Relaxed structures from a DFT study of NH3 adsorbed on Mo(110) precovered with 3.6 Br per nm²

They can include metastable forms and reference structures, such as a clean host or a free molecule. Learned potentials proposed many of the starting structures, and made any amorphous part.

A slab (Br4H3Mo64N), relaxed in rev-vdW-DF2 with the first 32 atoms held:
72
Lattice="10.9074 0 0 -3.6358 10.2836 0 0 0 22.5" pbc="T T F"
Mo 0 0 6
Mo 2.727 0 6
Mo 5.454 0 6
Mo 8.181 0 6
Mo -0.909 2.571 6
Mo 1.818 2.571 6
Mo 4.545 2.571 6
Mo 7.272 2.571 6
Mo -1.818 5.142 6
Mo 0.909 5.142 6
Mo 3.636 5.142 6
Mo 6.363 5.142 6
Mo -2.727 7.713 6
Mo 0 7.713 6
Mo 2.727 7.713 6
Mo 5.454 7.713 6
Mo 0.909 1.285 8.226
Mo 3.636 1.285 8.226
Mo 6.363 1.285 8.226
Mo 9.089 1.285 8.226
Mo 0 3.856 8.226
Mo 2.727 3.856 8.226
Mo 5.454 3.856 8.226
Mo 8.181 3.856 8.226
Mo -0.909 6.427 8.226
Mo 1.818 6.427 8.226
Mo 4.545 6.427 8.226
Mo 7.272 6.427 8.226
Mo -1.818 8.998 8.226
Mo 0.909 8.998 8.226
Mo 3.636 8.998 8.226
Mo 6.363 8.998 8.226
Mo 1.812 2.553 10.445
Mo 0.928 5.147 10.443
Mo 6.354 5.154 10.419
Mo 5.471 7.708 10.447
Mo 4.54 10.267 10.439
Mo -0.001 0.001 10.467
Mo 5.448 0.008 10.469
Mo -0.908 2.574 10.466
Mo 4.543 2.576 10.471
Mo 7.272 2.571 10.483
Mo -1.82 5.145 10.479
Mo 3.643 5.14 10.469
Mo -0.009 7.713 10.466
Mo 2.719 7.716 10.468
Mo 8.179 7.709 10.469
Mo -0.905 10.281 10.453
Mo 0.995 1.221 12.623
Mo 6.436 1.222 12.627
Mo 9.115 1.271 12.646
Mo 3.611 1.366 12.628
Mo 0.013 3.82 12.621
Mo 5.483 3.826 12.622
Mo 2.671 3.885 12.617
Mo 8.107 3.912 12.598
Mo -0.829 6.378 12.618
Mo 4.607 6.375 12.626
Mo 1.746 6.483 12.628
Mo 7.223 6.462 12.636
Mo -1.878 8.996 12.62
Mo 3.644 9.016 12.579
Mo 6.308 9.062 12.604
Mo 0.941 8.986 12.689
Br 9.426 2.982 14.711
Br 3.054 5.595 14.741
Br -2.158 7.263 14.743
Br 5.144 2.155 14.756
N 0.84 9.059 14.983
H 0.04 9.617 15.301
H 0.738 8.111 15.36
H 1.692 9.475 15.37

A slab (Br4H3Mo64N), relaxed in rev-vdW-DF2 with the first 32 atoms held:
72
Lattice="10.9074 0 0 -3.6358 10.2836 0 0 0 22.5" pbc="T T F"
Mo 0 0 6
Mo 2.727 0 6
Mo 5.454 0 6
Mo 8.181 0 6
Mo -0.909 2.571 6
Mo 1.818 2.571 6
Mo 4.545 2.571 6
Mo 7.272 2.571 6
Mo -1.818 5.142 6
Mo 0.909 5.142 6
Mo 3.636 5.142 6
Mo 6.363 5.142 6
Mo -2.727 7.713 6
Mo 0 7.713 6
Mo 2.727 7.713 6
Mo 5.454 7.713 6
Mo 0.909 1.285 8.226
Mo 3.636 1.285 8.226
Mo 6.363 1.285 8.226
Mo 9.089 1.285 8.226
Mo 0 3.856 8.226
Mo 2.727 3.856 8.226
Mo 5.454 3.856 8.226
Mo 8.181 3.856 8.226
Mo -0.909 6.427 8.226
Mo 1.818 6.427 8.226
Mo 4.545 6.427 8.226
Mo 7.272 6.427 8.226
Mo -1.818 8.998 8.226
Mo 0.909 8.998 8.226
Mo 3.636 8.998 8.226
Mo 6.363 8.998 8.226
Mo -0.892 2.574 10.445
Mo 9.072 5.138 10.448
Mo -2.711 7.705 10.44
Mo 2.731 0.009 10.471
Mo 5.463 0.013 10.463
Mo 1.825 2.575 10.466
Mo 4.537 2.558 10.459
Mo 7.27 2.563 10.472
Mo 6.36 5.136 10.467
Mo 0.909 5.151 10.466
Mo 3.65 5.153 10.455
Mo -0.015 7.728 10.485
Mo 2.715 7.701 10.456
Mo 5.455 7.703 10.466
Mo 4.542 10.282 10.465
Mo 7.274 10.271 10.458
Mo 0.871 1.333 12.616
Mo 9.137 1.258 12.642
Mo 5.518 3.847 12.618
Mo 8.236 3.826 12.592
Mo -0.055 3.885 12.588
Mo 2.667 3.874 12.605
Mo 1.898 6.347 12.639
Mo -0.959 6.449 12.631
Mo 7.308 6.383 12.626
Mo 4.473 6.507 12.649
Mo 0.846 9.018 12.613
Mo 3.698 8.989 12.612
Mo 6.4 8.963 12.562
Mo 3.714 1.218 12.656
Mo 6.29 1.365 12.654
Mo -1.884 9.02 12.711
Br 7.607 0.417 14.731
Br 2.383 2.187 14.737
Br 5.792 5.574 14.735
Br 0.625 7.249 14.736
N -2.049 9.12 15.001
H -2.827 9.729 15.275
H -2.225 8.183 15.379
H -1.191 9.491 15.427

A slab (Br4H3Mo64N), relaxed in rev-vdW-DF2 with the first 32 atoms held:
72
Lattice="10.9074 0 0 -3.6358 10.2836 0 0 0 22.5" pbc="T T F"
Mo 0 0 6
Mo 2.727 0 6
Mo 5.454 0 6
Mo 8.181 0 6
Mo -0.909 2.571 6
Mo 1.818 2.571 6
Mo 4.545 2.571 6
Mo 7.272 2.571 6
Mo -1.818 5.142 6
Mo 0.909 5.142 6
Mo 3.636 5.142 6
Mo 6.363 5.142 6
Mo -2.727 7.713 6
Mo 0 7.713 6
Mo 2.727 7.713 6
Mo 5.454 7.713 6
Mo 0.909 1.285 8.226
Mo 3.636 1.285 8.226
Mo 6.363 1.285 8.226
Mo 9.089 1.285 8.226
Mo 0 3.856 8.226
Mo 2.727 3.856 8.226
Mo 5.454 3.856 8.226
Mo 8.181 3.856 8.226
Mo -0.909 6.427 8.226
Mo 1.818 6.427 8.226
Mo 4.545 6.427 8.226
Mo 7.272 6.427 8.226
Mo -1.818 8.998 8.226
Mo 0.909 8.998 8.226
Mo 3.636 8.998 8.226
Mo 6.363 8.998 8.226
Mo 8.18 0 10.421
Mo 0.91 5.141 10.427
Mo 6.366 5.142 10.413
Mo -0.893 10.277 10.439
Mo 5.457 0.001 10.48
Mo 10.903 0.001 10.473
Mo 1.816 2.572 10.467
Mo 4.551 2.576 10.461
Mo 7.274 2.569 10.485
Mo 9.994 2.568 10.465
Mo 3.637 5.148 10.472
Mo 9.09 5.137 10.478
Mo -0.002 7.703 10.461
Mo 2.714 7.727 10.479
Mo 5.451 7.714 10.48
Mo 8.176 7.707 10.459
Mo 6.443 1.198 12.623
Mo 0.993 1.269 12.591
Mo 3.629 1.349 12.62
Mo 9.134 1.274 12.647
Mo 0.022 3.818 12.642
Mo 2.644 3.881 12.587
Mo 5.416 3.87 12.632
Mo 8.103 3.952 12.617
Mo 4.63 6.33 12.609
Mo -0.832 6.391 12.586
Mo 7.308 6.42 12.637
Mo 1.796 6.461 12.629
Mo -1.819 8.952 12.605
Mo 3.599 9.014 12.637
Mo 6.29 9.094 12.62
Mo 0.811 9.023 12.71
Br 5.146 2.187 14.742
Br 9.4 2.99 14.726
Br 3.381 7.258 14.735
Br 7.591 8.128 14.734
N 0.691 9.13 15
H -0.121 9.692 15.275
H 0.587 8.193 15.402
H 1.53 9.565 15.399

A slab (Br4H3Mo64N), relaxed in rev-vdW-DF2 with the first 32 atoms held:
72
Lattice="10.9074 0 0 -3.6358 10.2836 0 0 0 22.5" pbc="T T F"
Mo 0 0 6
Mo 2.727 0 6
Mo 5.454 0 6
Mo 8.181 0 6
Mo -0.909 2.571 6
Mo 1.818 2.571 6
Mo 4.545 2.571 6
Mo 7.272 2.571 6
Mo -1.818 5.142 6
Mo 0.909 5.142 6
Mo 3.636 5.142 6
Mo 6.363 5.142 6
Mo -2.727 7.713 6
Mo 0 7.713 6
Mo 2.727 7.713 6
Mo 5.454 7.713 6
Mo 0.909 1.285 8.226
Mo 3.636 1.285 8.226
Mo 6.363 1.285 8.226
Mo 9.089 1.285 8.226
Mo 0 3.856 8.226
Mo 2.727 3.856 8.226
Mo 5.454 3.856 8.226
Mo 8.181 3.856 8.226
Mo -0.909 6.427 8.226
Mo 1.818 6.427 8.226
Mo 4.545 6.427 8.226
Mo 7.272 6.427 8.226
Mo -1.818 8.998 8.226
Mo 0.909 8.998 8.226
Mo 3.636 8.998 8.226
Mo 6.363 8.998 8.226
Mo 5.459 0.013 10.444
Mo 10.895 0.016 10.427
Mo 9.072 5.136 10.442
Mo 2.723 0.006 10.473
Mo -0.892 2.571 10.45
Mo 1.818 2.573 10.467
Mo 4.533 2.568 10.469
Mo 7.264 2.574 10.471
Mo 0.91 5.148 10.476
Mo 3.644 5.137 10.455
Mo 6.357 5.151 10.469
Mo -2.728 7.713 10.477
Mo 0.003 7.714 10.463
Mo 2.721 7.692 10.458
Mo 5.45 7.713 10.466
Mo 4.551 10.282 10.471
Mo 3.706 1.202 12.644
Mo 9.145 1.244 12.636
Mo 0.856 1.323 12.633
Mo 6.287 1.335 12.628
Mo -0.055 3.882 12.586
Mo 2.656 3.857 12.622
Mo 8.178 3.873 12.579
Mo -0.933 6.454 12.642
Mo 4.522 6.512 12.63
Mo -1.869 9.035 12.575
Mo 0.861 8.998 12.618
Mo 3.626 9.038 12.589
Mo 6.39 8.968 12.613
Mo 5.49 3.841 12.693
Mo 1.923 6.351 12.66
Mo 7.368 6.38 12.654
Br 7.589 0.456 14.743
Br 2.38 2.118 14.748
Br 0.586 7.309 14.726
Br 6.054 7.301 14.765
N 5.377 3.915 14.987
H 4.543 4.423 15.301
H 5.332 2.963 15.366
H 6.2 4.385 15.376

A slab (Br4H3Mo64N), relaxed in rev-vdW-DF2 with the first 32 atoms held:
72
Lattice="10.9074 0 0 -3.6358 10.2836 0 0 0 22.5" pbc="T T F"
Mo 0 0 6
Mo 2.727 0 6
Mo 5.454 0 6
Mo 8.181 0 6
Mo -0.909 2.571 6
Mo 1.818 2.571 6
Mo 4.545 2.571 6
Mo 7.272 2.571 6
Mo -1.818 5.142 6
Mo 0.909 5.142 6
Mo 3.636 5.142 6
Mo 6.363 5.142 6
Mo -2.727 7.713 6
Mo 0 7.713 6
Mo 2.727 7.713 6
Mo 5.454 7.713 6
Mo 0.909 1.285 8.226
Mo 3.636 1.285 8.226
Mo 6.363 1.285 8.226
Mo 9.089 1.285 8.226
Mo 0 3.856 8.226
Mo 2.727 3.856 8.226
Mo 5.454 3.856 8.226
Mo 8.181 3.856 8.226
Mo -0.909 6.427 8.226
Mo 1.818 6.427 8.226
Mo 4.545 6.427 8.226
Mo 7.272 6.427 8.226
Mo -1.818 8.998 8.226
Mo 0.909 8.998 8.226
Mo 3.636 8.998 8.226
Mo 6.363 8.998 8.226
Mo 1.814 2.551 10.447
Mo 6.363 5.146 10.419
Mo -0.892 10.274 10.449
Mo 4.541 10.267 10.441
Mo 5.443 0.007 10.471
Mo 4.541 2.578 10.471
Mo 7.272 2.57 10.482
Mo 9.995 2.568 10.466
Mo 0.929 5.143 10.45
Mo 3.643 5.143 10.473
Mo 9.088 5.141 10.469
Mo -0.006 7.709 10.452
Mo 2.72 7.721 10.47
Mo 5.474 7.71 10.463
Mo 8.174 7.712 10.464
Mo 7.27 10.28 10.478
Mo 6.437 1.225 12.624
Mo 0.993 1.265 12.593
Mo 3.615 1.364 12.627
Mo 0.017 3.815 12.619
Mo 5.48 3.836 12.618
Mo 2.675 3.882 12.631
Mo 8.112 3.946 12.621
Mo -0.861 6.391 12.582
Mo 4.569 6.369 12.605
Mo 7.293 6.421 12.634
Mo 1.748 6.477 12.617
Mo -1.805 8.951 12.6
Mo 3.642 9.017 12.574
Mo 6.287 9.078 12.65
Mo 9.122 1.267 12.652
Mo 0.902 8.982 12.714
Br 9.42 2.988 14.718
Br 7.608 8.122 14.746
Br 5.138 2.162 14.758
Br 3.039 5.597 14.754
N 0.897 8.997 15.007
H 1.395 8.176 15.368
H -0.066 8.96 15.357
H 1.342 9.841 15.385
